Relaxed crystal structures

PbCO3 (R3m), relaxed in r2SCAN+rVV10:
{"group": "R3m", "cell": {"a": 5.195, "c": 8.191}, "sites": [["Pb", "3a", 0, 0, 0], ["C", "3a", 0, 0, 0.444], ["O", "9b", 0.1431, 0.2862, 0.4388]]}

Pb2(CO3)(SeO3) (R3m), relaxed in r2SCAN+rVV10:
{"group": "R3m", "cell": {"a": 5.488, "c": 16.432}, "sites": [["Pb", "3a", 0, 0, 0.772], ["Pb", "3a", 0, 0, 0.2675], ["Se", "3a", 0, 0, 0.0438], ["C", "3a", 0, 0, 0.5031], ["O", "9b", 0.8398, 0.6796, -0.0034], ["O", "9b", 0.8645, 0.729, 0.5]]}

Pb2(CO3)(SeO3) (R3), relaxed in r2SCAN+rVV10:
{"group": "R3", "cell": {"a": 5.497, "c": 16.619}, "sites": [["Pb", "3a", 0, 0, 0.772], ["Pb", "3a", 0, 0, 0.2662], ["Se", "3a", 0, 0, 0.0442], ["C", "3a", 0, 0, 0.5017], ["O", "9b", 0.898, 0.6845, -0.0019], ["O", "9b", 0.8376, 0.7314, 0.4992]]}

PbSO3 (R3m), relaxed in r2SCAN:
{"group": "R3m", "cell": {"a": 5.531, "c": 9.106}, "sites": [["Pb", "3a", 0, 0, 0], ["S", "3a", 0, 0, 0.562], ["O", "9b", 0.1464, 0.2928, 0.49]]}

Pb2(BO3)(IO3) (P3), relaxed in r2SCAN+rVV10:
{"group": "P3", "cell": {"a": 5.279, "c": 7.378}, "sites": [["Pb", "1b", "1/3", "2/3", 0.198], ["Pb", "1c", "2/3", "1/3", 0.8383], ["B", "1a", 0, 0, -0.004], ["I", "1a", 0, 0, 0.5353], ["O", "3d", 0.2675, 0.0121, -0.0053], ["O", "3d", 0.3131, 0.3046, 0.4321]]}

Pb2(BO3)(NO3) (P3), relaxed in r2SCAN+rVV10:
{"group": "P3", "cell": {"a": 5.156, "c": 6.518}, "sites": [["Pb", "1b", "1/3", "2/3", 0.198], ["Pb", "1c", "2/3", "1/3", 0.7842], ["B", "1a", 0, 0, -0.028], ["N", "1a", 0, 0, 0.4354], ["O", "3d", 0.255, -0.0235, -0.029], ["O", "3d", 0.2806, 0.1544, 0.4336]]}
